Relaxed point defects in Ti2Sn3O10 (P-421m)

Each is one defect in a periodic cell, named by the atoms that it adds and removes. Nearby atoms may have rearranged, and its site needn't be the most stable one. Unless it was free, the lattice is the bulk crystal's, which may come from another functional.

One interstitial Ti atom (O80Sn24Ti17, charge +3, atomic moments summing to 0.9 μB), loosely relaxed in r2SCAN+rVV10:
121
Lattice="9.3584 0 0 0 9.3584 0 0 0 15.5417" pbc="T T T"
O 8.067 0.772 0.617
O 1.29 8.585 0.617
Ti 0.011 2.577 0.742
O 6.072 3.79 0.735
O 3.285 5.568 0.736
Ti 9.347 6.782 0.742
O 3.319 0.915 0.808
Ti 4.723 2.372 0.786
O 1.412 3.833 0.762
O 7.945 5.525 0.762
Ti 4.632 6.987 0.786
O 6.037 8.443 0.808
O 0.926 1.445 2.146
O 5.684 1.448 2.133
O 3.672 7.91 2.133
O 8.431 7.912 2.146
Ti 2.228 0.038 2.231
O 3.75 3.274 2.176
O 8.378 3.259 2.185
O 0.979 6.099 2.186
O 5.606 6.084 2.176
Ti 7.129 9.321 2.231
Ti 2.389 4.676 2.286
Ti 6.967 4.683 2.286
O 3.226 0.873 3.684
O 7.943 0.867 3.715
O 1.441 3.797 3.705
O 6.101 3.784 3.728
O 3.255 5.574 3.728
O 7.915 5.561 3.705
O 1.413 8.49 3.715
O 6.13 8.484 3.684
Sn 0 2.341 3.771
Sn 4.689 2.294 3.764
Sn 9.355 7.017 3.771
Sn 4.667 7.064 3.764
O 3.758 3.223 5.34
O 8.43 3.248 5.347
O 0.926 6.11 5.347
O 5.598 6.135 5.34
Sn 2.336 0.013 5.369
O 5.598 1.421 5.358
O 0.921 1.453 5.356
Sn 2.347 4.669 5.376
Sn 7.009 4.688 5.376
O 3.758 7.937 5.358
O 8.435 7.905 5.357
Sn 7.019 9.344 5.369
O 3.256 0.904 6.968
O 7.939 0.896 6.965
Sn 4.673 2.34 6.975
Sn 9.344 2.348 6.975
O 1.416 3.78 6.969
O 6.085 3.785 6.967
O 3.271 5.572 6.967
O 7.94 5.578 6.968
Sn 0.011 7.009 6.975
Sn 4.683 7.017 6.975
O 1.417 8.461 6.965
O 6.1 8.453 6.969
Sn 2.334 0.007 8.579
O 0.925 1.448 8.576
O 5.604 1.426 8.577
O 3.754 3.218 8.597
O 8.428 3.239 8.589
Sn 2.348 4.672 8.574
Sn 7.009 4.685 8.574
O 0.929 6.118 8.589
O 5.602 6.139 8.597
O 3.752 7.931 8.577
O 8.431 7.909 8.576
Sn 7.022 9.35 8.579
O 3.259 0.878 10.224
O 7.965 0.886 10.201
Sn 0.014 2.336 10.174
Sn 4.693 2.295 10.184
O 1.42 3.79 10.2
O 6.075 3.77 10.181
O 3.282 5.588 10.18
O 7.937 5.568 10.2
Sn 9.343 7.021 10.174
Sn 4.664 7.063 10.184
O 1.392 8.471 10.201
O 6.098 8.48 10.224
Sn 7.079 0 11.806
O 3.788 3.221 11.826
O 8.413 3.216 11.816
Sn 2.379 4.693 11.756
Sn 6.979 4.664 11.757
O 0.944 6.141 11.816
O 5.569 6.137 11.826
Sn 2.278 9.357 11.806
O 0.898 1.5 11.854
O 5.648 1.479 11.866
O 3.709 7.879 11.866
O 8.459 7.858 11.854
O 3.317 0.921 13.338
Ti 4.691 2.397 13.289
Ti 0.027 2.544 13.29
Ti 9.331 6.814 13.291
Ti 4.666 6.961 13.288
O 6.04 8.436 13.338
O 1.394 3.825 13.354
O 6.053 3.77 13.386
O 7.964 5.533 13.354
O 3.305 5.588 13.386
O 8.093 0.812 13.484
O 1.264 8.546 13.484
Ti -0.001 0 14.813
O 5.565 1.438 14.804
O 1.019 1.599 14.804
O 3.741 3.239 14.8
O 8.407 3.26 14.803
Ti 2.448 4.652 14.848
Ti 6.909 4.707 14.848
O 0.95 6.097 14.804
O 5.616 6.118 14.8
O 8.338 7.759 14.804
O 3.792 7.92 14.804
Ti 2.679 0.053 14.857
Ti 6.678 9.305 14.857

One interstitial Sn atom (O80Sn25Ti16, charge +4), loosely relaxed in r2SCAN+rVV10:
121
Lattice="9.3584 0 0 0 9.3584 0 0 0 15.5417" pbc="T T T"
O 3.309 1.011 0.6
Ti 9.278 2.3 0.635
Ti 4.783 2.411 0.614
Ti 5.025 7.054 0.623
Ti 9.073 7.071 0.634
O 1.44 3.741 0.68
O 7.877 5.651 0.728
O 6.194 8.473 0.728
O 7.916 0.972 0.756
O 6.128 3.79 0.756
O 1.563 8.302 0.847
O 3.154 5.687 0.857
Ti 2.366 6.959 1.911
Ti 7.002 0.109 2.241
Sn 2.435 0.356 2.247
O 5.583 1.405 2.168
O 0.889 1.568 2.191
O 3.749 3.194 2.199
O 8.454 3.354 2.169
Ti 2.288 4.264 2.217
Ti 7.063 4.652 2.231
O 0.812 6.019 2.205
O 5.615 6.106 2.155
O 8.453 8.02 2.157
O 3.879 8.06 2.196
O 3.114 5.753 3.524
O 1.575 8.342 3.606
O 7.87 0.96 3.718
O 6.181 3.807 3.714
O 7.845 5.641 3.738
O 6.205 8.479 3.738
Sn 4.778 2.379 3.812
Sn 9.293 2.387 3.8
O 1.47 3.762 3.788
Sn 4.81 7.02 3.798
Sn 9.249 7.083 3.797
O 3.289 1.008 3.885
O 0.863 1.372 5.324
O 3.852 3.405 5.327
O 0.883 6.149 5.332
O 3.81 7.934 5.337
Sn 7.033 0.054 5.403
O 5.618 1.48 5.404
O 8.473 3.301 5.388
Sn 7.03 4.701 5.401
Sn 2.374 4.791 5.352
O 5.551 6.065 5.392
O 8.504 8.037 5.392
Sn 2.338 9.326 5.381
O 3.234 0.963 6.943
O 1.481 3.788 6.925
O 7.941 0.968 6.987
Sn 0.05 2.358 6.981
Sn 4.655 2.4 6.986
O 6.132 3.783 6.989
O 3.225 5.674 6.975
O 7.923 5.653 6.968
Sn 0.017 7.049 6.999
Sn 4.691 7.062 7.003
O 1.476 8.439 6.986
O 6.138 8.462 6.969
Sn 2.375 0.045 8.577
Sn 7.028 0.045 8.578
O 5.577 1.449 8.575
O 0.932 1.455 8.594
O 3.778 3.3 8.599
O 8.495 3.305 8.573
Sn 2.332 4.708 8.568
Sn 7.043 4.708 8.579
O 0.897 6.12 8.597
O 5.597 6.121 8.586
O 3.806 7.986 8.601
O 8.467 7.984 8.586
O 3.265 0.958 10.204
O 7.932 0.957 10.205
Sn 0.005 2.38 10.177
Sn 4.711 2.368 10.178
O 1.445 3.792 10.202
O 6.143 3.792 10.204
O 3.254 5.636 10.186
O 7.94 5.637 10.197
Sn 4.71 7.037 10.181
Sn 0 7.069 10.179
O 1.449 8.472 10.186
O 6.13 8.47 10.194
Sn 2.353 0.023 11.759
Sn 7.015 0.024 11.776
O 0.918 1.47 11.838
O 5.577 1.478 11.849
O 3.795 3.28 11.832
Sn 2.358 4.722 11.76
Sn 7.051 4.727 11.778
O 0.904 6.152 11.831
O 3.803 7.945 11.833
O 8.497 3.271 11.853
O 5.582 6.148 11.851
O 8.483 7.953 11.853
Ti 0.031 2.332 13.279
Ti 4.68 2.441 13.279
Ti 0.052 7.036 13.284
Ti 4.64 7.047 13.291
O 3.296 0.953 13.382
O 7.969 0.981 13.368
O 1.421 3.781 13.388
O 6.111 3.769 13.369
O 7.981 5.641 13.402
O 3.252 5.663 13.394
O 1.452 8.427 13.384
O 6.087 8.469 13.404
Ti 2.448 0.011 14.729
Ti 7.009 0.092 14.738
O 0.9 1.4 14.832
O 5.628 1.48 14.78
O 3.813 3.333 14.803
O 8.455 3.283 14.789
Ti 7.072 4.643 14.763
Ti 2.249 4.736 14.762
O 5.629 6.089 14.752
O 8.45 8.019 14.758
O 0.886 6.143 14.853
O 3.826 7.928 14.854

One interstitial Sn atom (O80Sn25Ti16, charge +2), loosely relaxed in r2SCAN+rVV10:
121
Lattice="9.3584 0 0 0 9.3584 0 0 0 15.5417" pbc="T T T"
O 3.216 0.925 0.74
Sn 0.325 2.263 0.717
Ti 6.908 2.29 0.705
Ti 4.415 2.421 0.681
O 1.522 3.837 0.745
O 5.998 3.95 0.742
O 3.326 5.587 0.745
O 8.043 5.563 0.746
Ti 0.122 6.982 0.692
Ti 4.631 6.996 0.685
O 6.106 8.439 0.74
O 1.447 8.454 0.745
O 8.072 0.743 0.755
O 5.761 1.48 2.092
O 8.298 3.122 2.082
O 3.724 3.265 2.239
Ti 7.02 4.851 2.241
O 1.02 6.119 2.172
O 5.673 6.155 2.193
O 3.771 7.914 2.166
O 8.448 7.864 2.193
Ti 2.401 9.281 2.244
O 1.043 1.367 2.316
Ti 2.392 4.732 2.252
Ti 7.085 9.134 2.259
O 3.368 0.826 3.703
O 7.949 0.831 3.71
Sn 4.76 2.324 3.744
O 1.387 3.825 3.688
O 6.158 3.814 3.701
O 7.998 5.544 3.728
O 3.273 5.556 3.741
O 1.502 8.442 3.733
O 6.122 8.454 3.742
Sn 9.326 2.331 3.769
Sn 0.074 6.992 3.786
Sn 4.682 7.016 3.788
O 0.958 1.448 5.34
O 3.788 3.204 5.334
Sn 2.391 0.024 5.355
O 5.66 1.442 5.354
O 8.45 3.215 5.369
Sn 2.357 4.627 5.359
Sn 7.047 4.667 5.364
O 0.967 6.093 5.375
O 5.638 6.112 5.351
O 3.785 7.912 5.376
O 8.476 7.897 5.352
Sn 7.064 9.346 5.371
O 3.3 0.895 6.97
O 7.982 0.877 6.97
Sn 0.041 2.311 6.976
Sn 4.718 2.333 6.97
O 1.452 3.752 6.972
O 6.128 3.776 6.965
O 3.297 5.547 6.951
O 7.978 5.569 6.96
Sn 0.042 7.011 6.975
Sn 4.711 6.993 6.973
O 6.131 8.439 6.96
O 1.455 8.459 6.951
O 0.957 1.413 8.579
O 5.636 1.426 8.578
O 3.797 3.231 8.578
O 8.475 3.224 8.574
Sn 2.381 4.667 8.569
Sn 7.063 4.669 8.569
O 0.963 6.107 8.58
O 5.634 6.098 8.576
O 3.789 7.894 8.579
O 8.477 7.906 8.579
Sn 2.375 9.334 8.569
Sn 7.047 9.335 8.568
O 3.29 0.901 10.182
O 7.977 0.879 10.178
Sn 0.034 2.315 10.165
Sn 4.716 2.335 10.178
O 1.453 3.748 10.184
O 6.132 3.773 10.181
O 3.287 5.553 10.199
O 7.976 5.571 10.193
Sn 0.04 7.01 10.176
Sn 4.71 6.989 10.174
O 6.131 8.431 10.184
O 1.459 8.453 10.202
Sn 2.39 0.023 11.783
O 0.921 1.451 11.843
O 5.638 1.454 11.813
O 3.811 3.197 11.843
O 8.464 3.2 11.806
Sn 2.361 4.624 11.783
Sn 7.039 4.668 11.777
O 0.945 6.105 11.814
O 5.606 6.114 11.825
O 3.809 7.902 11.807
O 8.5 7.898 11.826
Sn 7.054 9.342 11.762
Ti 4.779 2.331 13.316
Ti 9.292 2.291 13.271
Ti 0.099 7.025 13.271
Ti 4.673 7.011 13.27
O 6.095 8.396 13.34
O 3.4 0.868 13.389
O 7.97 0.887 13.382
O 1.339 3.782 13.414
O 6.121 3.769 13.4
O 3.308 5.608 13.353
O 8.024 5.603 13.356
O 1.455 8.403 13.355
O 1.022 1.362 14.641
O 3.703 3.263 14.707
Ti 2.364 4.697 14.754
Ti 7.048 4.866 14.781
O 0.989 6.135 14.793
O 5.648 6.16 14.784
O 3.784 7.892 14.793
O 8.478 7.869 14.795
Ti 7.066 9.122 14.784
Ti 2.406 9.326 14.793
O 5.731 1.511 14.884
O 8.284 3.101 14.908

One interstitial Sn atom (O80Sn25Ti16, charge +3, atomic moments summing to 0.9 μB), loosely relaxed in r2SCAN+rVV10:
121
Lattice="9.3584 0 0 0 9.3584 0 0 0 15.5417" pbc="T T T"
O 8.06 0.753 0.745
O 3.212 0.912 0.738
Sn 0.33 2.265 0.713
Ti 6.91 2.301 0.711
Ti 4.344 2.407 0.685
O 1.536 3.831 0.744
O 6.008 3.946 0.748
O 3.328 5.585 0.744
O 8.023 5.574 0.746
Ti 0.127 6.999 0.697
Ti 4.624 6.991 0.686
O 6.119 8.437 0.742
O 1.44 8.452 0.742
O 5.758 1.495 2.075
O 8.293 3.12 2.074
O 3.726 3.259 2.231
O 1.01 6.119 2.167
O 5.675 6.164 2.195
O 3.767 7.914 2.161
O 8.448 7.862 2.196
O 1.041 1.363 2.311
Ti 2.381 4.744 2.262
Ti 7.019 4.867 2.256
Ti 7.083 9.129 2.27
Ti 2.39 9.273 2.265
O 3.367 0.825 3.695
O 7.943 0.83 3.7
Sn 4.766 2.322 3.746
O 1.391 3.825 3.679
O 6.155 3.821 3.694
O 7.999 5.539 3.727
O 3.273 5.556 3.735
O 1.501 8.439 3.735
O 6.116 8.464 3.737
Sn 9.326 2.33 3.766
Sn 0.072 6.99 3.795
Sn 4.678 7.021 3.793
O 0.958 1.447 5.335
O 3.789 3.201 5.328
O 5.641 6.116 5.346
O 8.474 7.897 5.35
Sn 2.394 0.028 5.364
O 5.665 1.444 5.351
O 8.447 3.213 5.362
Sn 2.36 4.625 5.363
Sn 7.042 4.662 5.371
O 0.971 6.091 5.372
O 3.782 7.914 5.375
Sn 7.067 9.349 5.376
O 3.303 0.896 6.972
O 7.986 0.878 6.971
Sn 0.041 2.314 6.973
Sn 4.719 2.333 6.968
O 1.453 3.753 6.971
O 6.125 3.776 6.968
O 3.302 5.546 6.95
O 7.981 5.568 6.957
Sn 0.044 7.009 6.974
Sn 4.713 6.994 6.973
O 6.131 8.441 6.959
O 1.454 8.458 6.95
O 0.96 1.414 8.576
O 5.64 1.426 8.577
O 3.797 3.231 8.576
O 8.474 3.225 8.573
Sn 2.383 4.669 8.569
Sn 7.066 4.672 8.568
O 0.966 6.107 8.58
O 5.639 6.102 8.578
O 3.79 7.894 8.581
O 8.476 7.905 8.578
Sn 2.375 9.333 8.569
Sn 7.047 9.334 8.567
O 3.295 0.904 10.183
O 7.982 0.877 10.182
Sn 0.035 2.316 10.158
Sn 4.718 2.336 10.168
O 1.456 3.746 10.186
O 6.13 3.775 10.183
O 3.295 5.55 10.205
O 7.98 5.569 10.197
Sn 0.042 7.01 10.17
Sn 4.714 6.99 10.171
O 6.132 8.435 10.191
O 1.458 8.455 10.206
Sn 2.396 0.025 11.776
O 0.921 1.448 11.846
O 5.642 1.461 11.819
O 3.817 3.196 11.849
O 8.465 3.193 11.811
Sn 2.363 4.622 11.779
Sn 7.042 4.662 11.772
O 0.947 6.104 11.816
O 5.617 6.122 11.836
O 3.81 7.899 11.812
O 8.498 7.891 11.835
Sn 7.058 9.345 11.761
Ti 4.787 2.339 13.3
Ti 9.296 2.279 13.262
Ti 0.1 7.017 13.255
Ti 4.667 7.004 13.264
O 6.085 8.419 13.347
O 3.4 0.871 13.395
O 7.969 0.882 13.393
O 1.347 3.778 13.418
O 6.119 3.773 13.402
O 3.309 5.607 13.356
O 8.036 5.585 13.358
O 1.459 8.394 13.351
O 1.024 1.358 14.639
O 3.715 3.258 14.713
Ti 2.348 4.71 14.756
Ti 7.054 4.878 14.779
O 0.984 6.132 14.801
O 5.656 6.164 14.783
O 3.784 7.895 14.799
O 8.471 7.857 14.786
Ti 7.069 9.095 14.781
Ti 2.396 9.31 14.774
O 5.724 1.531 14.906
O 8.283 3.102 14.913

O in place of one Ti atom (O81Sn24Ti15, charge -2, atomic moments summing to 1.8 μB), loosely relaxed in r2SCAN+rVV10:
120
Lattice="9.3584 0 0 0 9.3584 0 0 0 15.5417" pbc="T T T"
O 8.902 2.797 0.349
O 7.852 0.78 0.737
O 3.257 0.916 0.715
Ti 4.682 2.345 0.723
O 1.56 3.846 0.737
O 6.082 3.794 0.711
O 3.279 5.636 0.728
O 7.905 5.617 0.711
Ti 9.353 7.015 0.723
O 1.423 8.441 0.716
O 6.062 8.42 0.728
Ti 4.593 7.106 0.808
Ti 7.028 0.009 2.165
Ti 2.228 0.112 2.206
O 5.615 1.421 2.158
O 3.755 3.268 2.159
Ti 2.331 4.67 2.165
Ti 7.017 4.681 2.191
O 0.919 6.082 2.158
O 5.583 6.116 2.154
O 8.43 7.943 2.159
O 3.73 7.968 2.195
O 0.991 1.35 2.283
O 8.286 3.412 2.351
O 3.278 0.879 3.739
O 7.905 0.887 3.711
Sn 9.343 2.355 3.67
O 1.453 3.793 3.712
O 6.038 3.844 3.747
O 3.247 5.587 3.739
O 7.854 5.66 3.747
O 1.461 8.42 3.74
O 6.111 8.451 3.739
Sn 4.679 2.342 3.751
Sn 4.682 7.016 3.763
Sn 9.356 7.019 3.75
Sn 2.335 0.005 5.332
O 0.903 1.436 5.33
O 8.449 3.249 5.338
Sn 2.348 4.679 5.331
Sn 7.016 4.682 5.335
Sn 7.019 9.351 5.331
O 5.606 1.442 5.364
O 3.757 3.229 5.376
O 0.897 6.093 5.364
O 5.583 6.115 5.394
O 3.766 7.932 5.378
O 8.469 7.942 5.376
Sn 0.008 2.332 6.934
O 3.253 0.9 6.966
O 7.929 0.904 6.959
Sn 4.688 2.33 6.97
O 1.436 3.769 6.96
O 6.115 3.767 6.964
O 3.243 5.586 6.969
O 7.932 5.583 6.964
Sn 0.01 7.01 6.97
Sn 4.67 7.029 6.976
O 1.44 8.445 6.966
O 6.112 8.456 6.969
O 8.454 3.244 8.549
O 0.911 1.429 8.567
O 5.598 1.429 8.586
O 3.78 3.24 8.581
Sn 2.345 4.668 8.574
Sn 7.027 4.672 8.568
O 0.911 6.1 8.586
O 5.598 6.1 8.566
O 3.781 7.917 8.6
O 8.458 7.919 8.581
Sn 2.346 9.352 8.572
Sn 7.03 9.354 8.574
O 3.263 0.899 10.179
O 7.945 0.892 10.182
Sn 4.688 2.341 10.204
Sn 9.343 2.356 10.166
O 1.448 3.753 10.182
O 6.121 3.768 10.18
O 3.259 5.573 10.182
O 7.931 5.577 10.18
Sn -0.001 7.01 10.203
Sn 4.723 6.976 10.196
O 1.441 8.436 10.179
O 6.126 8.439 10.182
O 0.931 1.409 11.756
O 5.61 1.458 11.809
O 3.792 3.227 11.826
O 8.484 3.214 11.799
Sn 7.05 4.649 11.812
Sn 2.349 4.671 11.807
O 0.882 6.088 11.809
O 5.601 6.098 11.826
O 3.806 7.892 11.78
O 8.471 7.906 11.826
Sn 2.377 9.321 11.788
Sn 7.028 9.349 11.808
O 3.354 0.89 13.329
Ti 0.15 2.19 13.292
Ti 4.635 7.064 13.34
O 1.45 8.345 13.329
O 7.96 0.948 13.382
Ti 4.686 2.297 13.36
O 1.392 3.738 13.382
O 6.114 3.733 13.404
O 3.287 5.631 13.354
O 7.965 5.584 13.404
Ti 0.042 7.012 13.36
O 6.067 8.411 13.354
O 1.031 1.308 14.545
O 5.6 1.428 14.806
O 3.782 3.242 14.777
O 8.418 3.28 14.823
Ti 6.827 4.871 14.825
O 0.912 6.099 14.806
O 5.546 6.152 14.79
O 3.759 7.939 14.775
O 8.456 7.917 14.776
Ti 2.335 0.004 14.858
Ti 2.353 4.661 14.858
Ti 7.038 9.346 14.858

O in place of one Ti atom (O81Sn24Ti15, charge -4), loosely relaxed in r2SCAN+rVV10:
120
Lattice="9.3584 0 0 0 9.3584 0 0 0 15.5417" pbc="T T T"
O 1.546 8.215 0.613
O 3.299 0.893 0.715
O 7.776 0.874 0.696
Ti 4.711 2.294 0.706
O 6.075 3.775 0.721
O 1.472 3.855 0.734
O 3.259 5.594 0.726
O 7.923 5.584 0.718
Ti 0.1 6.988 0.701
Ti 4.683 6.97 0.709
O 6.081 8.415 0.727
O 0.745 0.772 1.594
Ti 2.326 4.623 2.142
O 3.717 7.935 2.142
O 8.429 7.943 2.124
Ti 7.053 9.354 2.102
Ti 2.342 0.006 2.185
O 5.622 1.435 2.17
O 3.731 3.26 2.168
Ti 7.061 4.635 2.158
O 0.918 6.085 2.189
O 5.599 6.115 2.165
O 8.298 3.368 2.324
O 1.371 1.71 2.506
O 7.965 0.886 3.7
Sn 4.675 2.354 3.743
Sn 9.287 2.438 3.745
O 3.256 5.595 3.731
Sn 9.334 7.046 3.735
Sn 4.663 7.056 3.728
O 1.426 8.481 3.741
O 6.104 8.487 3.729
O 3.396 0.788 3.779
O 1.396 3.879 3.763
O 6.031 3.85 3.758
O 7.874 5.649 3.756
Sn 2.324 0.036 5.329
Sn 7.015 0.031 5.305
Sn 2.348 4.732 5.328
Sn 6.981 4.722 5.327
O 0.909 1.492 5.363
O 5.633 1.503 5.376
O 3.713 3.227 5.365
O 8.393 3.27 5.401
O 0.908 6.161 5.371
O 5.576 6.165 5.376
O 3.716 7.915 5.382
O 8.436 7.956 5.365
O 6.087 8.498 6.946
O 3.253 0.913 6.964
O 7.939 0.914 6.952
Sn 4.662 2.368 6.961
Sn 9.355 2.365 6.972
O 1.402 3.821 6.954
O 6.062 3.828 6.964
O 3.257 5.588 6.974
O 7.917 5.609 6.959
Sn 9.341 7.049 6.961
Sn 4.662 7.054 6.968
O 1.396 8.501 6.962
Sn 2.322 0.023 8.57
Sn 7.006 0.028 8.554
O 0.908 1.472 8.583
O 5.585 1.468 8.563
O 3.734 3.247 8.571
O 8.423 3.256 8.576
Sn 2.316 4.694 8.568
Sn 7.002 4.705 8.564
O 0.902 6.145 8.564
O 5.585 6.152 8.57
O 3.741 7.937 8.574
O 8.422 7.937 8.569
O 3.25 0.906 10.164
O 7.915 0.913 10.16
Sn 4.661 2.354 10.194
Sn 9.338 2.36 10.226
O 1.407 3.802 10.168
O 6.079 3.796 10.153
O 3.239 5.593 10.159
O 7.918 5.596 10.161
Sn 4.665 7.034 10.204
Sn 9.34 7.032 10.192
O 1.411 8.464 10.159
O 6.085 8.481 10.15
Sn 2.319 0.011 11.8
Sn 6.994 0.002 11.789
O 0.887 1.447 11.789
O 5.584 1.47 11.783
O 3.744 3.227 11.791
O 8.433 3.245 11.804
Sn 2.335 4.7 11.799
Sn 6.999 4.682 11.796
O 0.87 6.114 11.784
O 5.571 6.126 11.774
O 3.756 7.919 11.786
O 8.454 7.936 11.787
O 3.339 0.896 13.334
O 1.413 3.745 13.349
O 6.003 3.771 13.336
O 7.901 5.685 13.334
Ti 9.346 7.023 13.348
O 1.424 8.348 13.33
O 6.068 8.416 13.338
O 7.931 0.919 13.351
Ti 4.669 2.348 13.351
O 3.27 5.617 13.358
Ti 4.657 7.026 13.39
Ti 9.343 2.336 13.464
O 1.011 1.316 14.56
O 8.346 3.339 14.606
O 0.859 6.05 14.741
Ti 2.279 0.054 14.826
O 5.579 1.445 14.776
O 3.748 3.223 14.792
Ti 2.309 4.601 14.842
Ti 7.09 4.622 14.823
O 5.571 6.107 14.776
O 3.803 7.927 14.767
O 8.467 7.938 14.795
Ti 7.066 9.341 14.825

O in place of one Ti atom (O81Sn24Ti15, charge -6), loosely relaxed in r2SCAN+rVV10:
120
Lattice="9.3584 0 0 0 9.3584 0 0 0 15.5417" pbc="T T T"
Ti 4.679 2.343 0.725
Ti 9.352 7.016 0.725
O 7.817 0.802 0.794
O 3.294 0.896 0.764
O 6.052 3.786 0.771
O 1.541 3.885 0.795
O 3.289 5.626 0.754
O 7.914 5.64 0.767
Ti 4.682 7.018 0.766
O 1.445 8.399 0.768
O 6.074 8.411 0.753
Ti 2.295 0.045 2.17
Ti 7.016 0 2.166
O 5.613 1.412 2.201
O 3.741 3.263 2.202
Ti 7.059 4.638 2.171
Ti 2.34 4.682 2.168
O 0.925 6.083 2.202
O 5.602 6.098 2.202
O 3.758 7.942 2.198
O 8.432 7.955 2.201
O 1.059 1.28 2.392
O 8.295 3.402 2.39
Sn 9.357 2.341 3.663
O 3.33 0.84 3.789
O 7.908 0.891 3.752
Sn 4.677 2.339 3.761
O 1.448 3.79 3.753
O 6.025 3.84 3.788
O 3.253 5.593 3.793
O 7.858 5.671 3.788
Sn 0 7.019 3.761
Sn 4.677 7.022 3.765
O 1.499 8.367 3.789
O 6.105 8.446 3.792
Sn 2.333 0.005 5.339
Sn 7.022 0.004 5.342
Sn 2.335 4.676 5.343
Sn 7.02 4.676 5.338
O 0.902 1.436 5.368
O 5.613 1.457 5.399
O 3.742 3.221 5.399
O 8.452 3.244 5.367
O 0.882 6.084 5.399
O 5.585 6.113 5.412
O 3.77 7.928 5.413
O 8.475 7.955 5.399
O 3.25 0.902 6.981
O 7.926 0.909 6.976
Sn 4.677 2.339 6.984
Sn 9.357 2.341 6.964
O 1.43 3.771 6.976
O 6.104 3.778 6.979
O 3.24 5.581 6.981
O 7.919 5.591 6.979
Sn 4.677 7.02 6.984
Sn 9.357 7.018 6.984
O 1.436 8.447 6.98
O 6.117 8.458 6.981
Sn 2.335 0.001 8.594
Sn 7.023 0.005 8.586
O 0.904 1.433 8.576
O 5.593 1.439 8.581
O 3.764 3.239 8.581
O 8.449 3.246 8.576
Sn 2.334 4.674 8.586
Sn 7.017 4.678 8.591
O 0.9 6.104 8.581
O 5.582 6.114 8.576
O 3.772 7.924 8.577
O 8.458 7.933 8.581
O 3.285 0.873 10.169
O 7.925 0.903 10.161
Sn 4.678 2.337 10.219
Sn 9.355 2.342 10.248
O 1.435 3.772 10.159
O 6.069 3.804 10.167
O 3.241 5.58 10.178
O 7.891 5.626 10.165
Sn 4.677 7.02 10.212
Sn 9.357 7.018 10.219
O 1.463 8.41 10.171
O 6.116 8.455 10.177
Sn 7.031 0.01 11.822
O 0.916 1.425 11.758
O 5.674 1.517 11.782
O 3.687 3.16 11.783
O 8.442 3.257 11.764
Sn 2.326 4.663 11.822
Sn 7.034 4.661 11.845
O 0.817 6.018 11.779
O 5.578 6.124 11.772
O 3.784 7.917 11.773
O 8.532 8.005 11.785
Sn 2.32 0.017 11.854
O 3.56 0.796 13.283
O 5.803 3.882 13.281
O 7.821 5.878 13.288
O 1.549 8.122 13.276
O 7.926 0.905 13.411
Ti 4.681 2.337 13.363
O 1.433 3.771 13.414
O 3.278 5.616 13.359
Ti 0.005 7.014 13.363
Ti 4.681 7.018 13.359
O 6.08 8.419 13.362
Ti 0.007 2.336 13.705
O 1.306 0.996 14.188
O 8.035 3.624 14.232
O 5.626 1.479 14.827
O 3.734 3.201 14.825
Ti 6.936 4.757 14.822
O 0.862 6.071 14.829
O 5.539 6.157 14.79
O 3.818 7.878 14.791
O 8.498 7.963 14.824
Ti 2.425 9.268 14.831
Ti 7.063 0.043 14.865
Ti 2.302 4.64 14.867
O 0.033 2.329 15.389
